Relaxed surfaces of MoGe2 (P6222)

Miller indices refer to the conventional cell with roughly a = 4.7 Å, c = 21.0 Å. A slab's termination, or an adsorbate's site, needn't be the most stable one. Unless it was free, the lattice is the bulk crystal's, which may come from another functional.

A (0001) slab with OH added as an adsorbate (Ge54HMo27O), relaxed in r2SCAN with the first 45 atoms held:
83
Lattice="0 8.19 0 -7.0927 4.095 0 0 0 33.2017" pbc="T T F"
Ge -3.632 3.448 5.985
Ge -5.825 4.742 5.985
Ge -1.096 4.742 5.985
Ge -5.996 7.543 5.985
Ge -1.268 7.543 5.985
Ge -3.461 8.837 5.985
Mo -1.182 2.047 6.341
Mo -3.546 6.142 6.341
Mo -5.911 10.237 6.341
Ge -2.423 2.789 8.362
Mo -4.728 4.095 8.413
Mo 0 4.095 8.413
Ge -7.034 5.401 8.362
Ge -2.305 5.401 8.362
Ge -4.788 6.884 8.362
Ge -0.059 6.884 8.362
Mo -2.364 8.19 8.413
Ge -4.669 9.496 8.362
Mo -3.546 2.047 10.689
Ge -5.874 3.425 10.683
Ge -1.146 3.425 10.683
Ge -3.583 4.765 10.683
Mo -5.911 6.142 10.689
Mo -1.182 6.142 10.689
Ge -3.51 7.52 10.683
Ge -5.947 8.86 10.683
Ge -1.218 8.86 10.683
Ge -2.402 2.712 13.027
Ge -7.055 5.478 13.027
Ge -2.326 5.478 13.027
Ge -4.766 6.807 13.027
Ge -0.038 6.807 13.027
Ge -4.691 9.573 13.027
Mo -4.728 4.095 13.057
Mo 0 4.095 13.057
Mo -2.364 8.19 13.057
Ge -1.17 0.675 15.351
Mo -3.546 2.047 15.351
Ge -5.923 3.42 15.351
Ge -1.194 3.42 15.351
Ge -3.534 4.77 15.351
Mo -5.911 6.142 15.351
Mo -1.182 6.142 15.351
Ge -3.559 7.515 15.351
Ge -5.898 8.865 15.351
Mo -1.181 2.048 17.644
Mo -3.544 6.141 17.648
Mo -5.914 10.24 17.648
Ge -3.544 3.37 17.672
Ge -5.913 4.821 17.672
Ge -1.186 4.82 17.674
Ge -5.907 7.465 17.678
Ge -1.179 7.466 17.673
Ge -3.549 8.915 17.679
Ge -1.182 0.721 20.014
Ge -1.18 3.374 20.013
Ge -3.555 4.81 20.018
Mo -5.911 6.147 20.016
Mo -1.183 6.143 20.022
Ge -3.541 7.461 20.022
Ge -5.915 8.92 20.019
Mo -3.544 10.232 20.013
Ge -5.902 11.571 20.018
Mo -1.182 2.048 22.283
Ge -1.273 4.792 22.326
Mo -3.571 6.119 22.31
Ge -5.84 7.491 22.326
Ge -1.092 7.493 22.328
Ge -3.62 8.896 22.329
Mo -5.885 10.262 22.298
Ge -3.518 3.397 22.378
Ge -5.945 4.796 22.384
Mo -0.021 4.072 24.351
Mo -2.343 8.22 24.353
Ge -0.085 1.428 24.684
Ge -2.29 2.676 24.669
Mo -4.727 4.108 24.676
Ge -2.395 5.557 24.703
Ge -4.638 6.838 24.702
Ge -4.828 9.555 24.711
Ge -7.061 10.827 24.698
O -4.769 4.076 26.605
H -4.359 4.82 27.056

A (0001) slab with OH added as an adsorbate (Ge54HMo27O), relaxed in r2SCAN with the first 45 atoms held:
83
Lattice="0 8.19 0 -7.0927 4.095 0 0 0 33.2017" pbc="T T F"
Ge -3.632 3.448 5.985
Ge -5.825 4.742 5.985
Ge -1.096 4.742 5.985
Ge -5.996 7.543 5.985
Ge -1.268 7.543 5.985
Ge -3.461 8.837 5.985
Mo -1.182 2.047 6.341
Mo -3.546 6.142 6.341
Mo -5.911 10.237 6.341
Ge -2.423 2.789 8.362
Mo -4.728 4.095 8.413
Mo 0 4.095 8.413
Ge -7.034 5.401 8.362
Ge -2.305 5.401 8.362
Ge -4.788 6.884 8.362
Ge -0.059 6.884 8.362
Mo -2.364 8.19 8.413
Ge -4.669 9.496 8.362
Mo -3.546 2.047 10.689
Ge -5.874 3.425 10.683
Ge -1.146 3.425 10.683
Ge -3.583 4.765 10.683
Mo -5.911 6.142 10.689
Mo -1.182 6.142 10.689
Ge -3.51 7.52 10.683
Ge -5.947 8.86 10.683
Ge -1.218 8.86 10.683
Ge -2.402 2.712 13.027
Ge -7.055 5.478 13.027
Ge -2.326 5.478 13.027
Ge -4.766 6.807 13.027
Ge -0.038 6.807 13.027
Ge -4.691 9.573 13.027
Mo -4.728 4.095 13.057
Mo 0 4.095 13.057
Mo -2.364 8.19 13.057
Ge -1.17 0.675 15.351
Mo -3.546 2.047 15.351
Ge -5.923 3.42 15.351
Ge -1.194 3.42 15.351
Ge -3.534 4.77 15.351
Mo -5.911 6.142 15.351
Mo -1.182 6.142 15.351
Ge -3.559 7.515 15.351
Ge -5.898 8.865 15.351
Mo -1.181 2.046 17.649
Mo -3.551 6.144 17.647
Mo -5.903 10.238 17.645
Ge -3.54 3.371 17.671
Ge -5.916 4.821 17.671
Ge -1.183 4.82 17.681
Ge -5.909 7.465 17.674
Ge -1.177 7.466 17.676
Ge -3.545 8.914 17.669
Ge -1.186 0.717 20.045
Mo -3.543 2.047 20.015
Ge -1.173 3.36 20.037
Ge -3.548 4.817 20.003
Mo -5.917 6.139 20.031
Mo -1.176 6.14 20.009
Ge -3.536 7.471 20.007
Ge -5.916 8.912 20.013
Ge -5.907 11.565 20.001
Ge -3.477 3.401 22.295
Ge -5.956 4.781 22.331
Ge -1.247 4.797 22.34
Mo -3.52 6.155 22.266
Ge -5.827 7.498 22.33
Ge -3.603 8.883 22.326
Mo -5.917 10.256 22.274
Mo -1.197 2.038 22.377
Ge -1.109 7.475 22.389
Mo -4.651 4.097 24.371
Mo -7.078 8.185 24.385
Mo -2.393 8.243 24.434
Ge -4.796 9.603 24.605
Ge -6.984 5.519 24.68
Ge -2.397 5.605 24.684
Ge -4.656 6.805 24.674
Ge -2.295 2.914 24.819
Ge -6.992 10.876 24.796
O -2.403 9.53 26.151
H -1.589 1.323 26.672

A (0001) slab with SH added as an adsorbate (Ge54HMo27S), relaxed in r2SCAN with the first 45 atoms held:
83
Lattice="0 8.19 0 -7.0927 4.095 0 0 0 33.2017" pbc="T T F"
Ge -3.632 3.448 5.985
Ge -5.825 4.742 5.985
Ge -1.096 4.742 5.985
Ge -5.996 7.543 5.985
Ge -1.268 7.543 5.985
Ge -3.461 8.837 5.985
Mo -1.182 2.047 6.341
Mo -3.546 6.142 6.341
Mo -5.911 10.237 6.341
Ge -2.423 2.789 8.362
Mo -4.728 4.095 8.413
Mo 0 4.095 8.413
Ge -7.034 5.401 8.362
Ge -2.305 5.401 8.362
Ge -4.788 6.884 8.362
Ge -0.059 6.884 8.362
Mo -2.364 8.19 8.413
Ge -4.669 9.496 8.362
Mo -3.546 2.047 10.689
Ge -5.874 3.425 10.683
Ge -1.146 3.425 10.683
Ge -3.583 4.765 10.683
Mo -5.911 6.142 10.689
Mo -1.182 6.142 10.689
Ge -3.51 7.52 10.683
Ge -5.947 8.86 10.683
Ge -1.218 8.86 10.683
Ge -2.402 2.712 13.027
Ge -7.055 5.478 13.027
Ge -2.326 5.478 13.027
Ge -4.766 6.807 13.027
Ge -0.038 6.807 13.027
Ge -4.691 9.573 13.027
Mo -4.728 4.095 13.057
Mo 0 4.095 13.057
Mo -2.364 8.19 13.057
Ge -1.17 0.675 15.351
Mo -3.546 2.047 15.351
Ge -5.923 3.42 15.351
Ge -1.194 3.42 15.351
Ge -3.534 4.77 15.351
Mo -5.911 6.142 15.351
Mo -1.182 6.142 15.351
Ge -3.559 7.515 15.351
Ge -5.898 8.865 15.351
Mo -1.184 2.049 17.646
Mo -3.547 6.142 17.642
Mo -5.908 10.235 17.646
Ge -3.543 3.371 17.674
Ge -5.914 4.82 17.679
Ge -1.185 4.82 17.673
Ge -5.908 7.464 17.673
Ge -1.179 7.465 17.679
Ge -3.55 8.914 17.675
Ge -1.188 0.728 20.022
Mo -3.547 2.048 20.019
Ge -1.174 3.379 20.019
Ge -3.55 4.814 20.014
Mo -5.91 6.137 20.012
Mo -1.187 6.147 20.01
Ge -3.546 7.47 20.014
Ge -5.921 8.904 20.02
Ge -5.908 11.556 20.02
Mo -1.162 2.067 22.302
Ge -3.46 3.396 22.332
Ge -5.984 4.798 22.334
Mo -3.547 6.142 22.277
Ge -1.109 7.485 22.331
Ge -3.636 8.885 22.33
Mo -5.933 10.215 22.297
Ge -1.222 4.793 22.372
Ge -5.871 7.488 22.382
Mo -4.709 4.119 24.361
Mo -2.383 8.165 24.358
Mo -7.092 8.195 24.601
Ge -0.096 1.378 24.715
Ge -2.322 2.642 24.706
Ge -2.44 5.519 24.677
Ge -4.637 6.761 24.699
Ge -4.77 9.645 24.694
Ge -6.994 10.918 24.708
S -7.002 8.291 26.978
H -0.546 3.073 27.366

A (0001) slab with SH added as an adsorbate (Ge54HMo27S), relaxed in r2SCAN with the first 45 atoms held:
83
Lattice="0 8.19 0 -7.0927 4.095 0 0 0 33.2017" pbc="T T F"
Ge -3.632 3.448 5.985
Ge -5.825 4.742 5.985
Ge -1.096 4.742 5.985
Ge -5.996 7.543 5.985
Ge -1.268 7.543 5.985
Ge -3.461 8.837 5.985
Mo -1.182 2.047 6.341
Mo -3.546 6.142 6.341
Mo -5.911 10.237 6.341
Ge -2.423 2.789 8.362
Mo -4.728 4.095 8.413
Mo 0 4.095 8.413
Ge -7.034 5.401 8.362
Ge -2.305 5.401 8.362
Ge -4.788 6.884 8.362
Ge -0.059 6.884 8.362
Mo -2.364 8.19 8.413
Ge -4.669 9.496 8.362
Mo -3.546 2.047 10.689
Ge -5.874 3.425 10.683
Ge -1.146 3.425 10.683
Ge -3.583 4.765 10.683
Mo -5.911 6.142 10.689
Mo -1.182 6.142 10.689
Ge -3.51 7.52 10.683
Ge -5.947 8.86 10.683
Ge -1.218 8.86 10.683
Ge -2.402 2.712 13.027
Ge -7.055 5.478 13.027
Ge -2.326 5.478 13.027
Ge -4.766 6.807 13.027
Ge -0.038 6.807 13.027
Ge -4.691 9.573 13.027
Mo -4.728 4.095 13.057
Mo 0 4.095 13.057
Mo -2.364 8.19 13.057
Ge -1.17 0.675 15.351
Mo -3.546 2.047 15.351
Ge -5.923 3.42 15.351
Ge -1.194 3.42 15.351
Ge -3.534 4.77 15.351
Mo -5.911 6.142 15.351
Mo -1.182 6.142 15.351
Ge -3.559 7.515 15.351
Ge -5.898 8.865 15.351
Mo -1.175 2.047 17.645
Mo -3.544 6.139 17.649
Mo -5.915 10.237 17.649
Ge -3.541 3.369 17.676
Ge -5.909 4.817 17.67
Ge -1.187 4.819 17.672
Ge -5.905 7.464 17.674
Ge -1.18 7.464 17.675
Ge -3.547 8.913 17.682
Ge -1.184 0.719 20.017
Mo -3.537 2.042 20.01
Ge -1.177 3.373 20.005
Ge -3.552 4.812 20.041
Mo -5.907 6.141 20.014
Mo -1.19 6.137 20.029
Ge -3.537 7.453 20.037
Ge -5.91 8.911 20.006
Ge -5.9 11.566 20.011
Mo -1.178 2.059 22.28
Ge -5.962 4.789 22.349
Ge -1.234 4.784 22.331
Ge -5.842 7.487 22.302
Ge -1.091 7.493 22.329
Ge -3.614 8.888 22.339
Mo -5.884 10.245 22.263
Ge -3.47 3.378 22.372
Mo -3.565 6.134 22.376
Mo -4.745 4.088 24.443
Mo -7.034 8.192 24.364
Mo -2.335 8.195 24.375
Ge -0.06 1.41 24.64
Ge -2.299 5.5 24.678
Ge -4.771 9.665 24.671
Ge -7.037 10.882 24.668
Ge -2.283 2.679 24.763
Ge -4.654 7.012 24.857
S -4.815 5.266 26.592
H -3.565 5.281 27.121
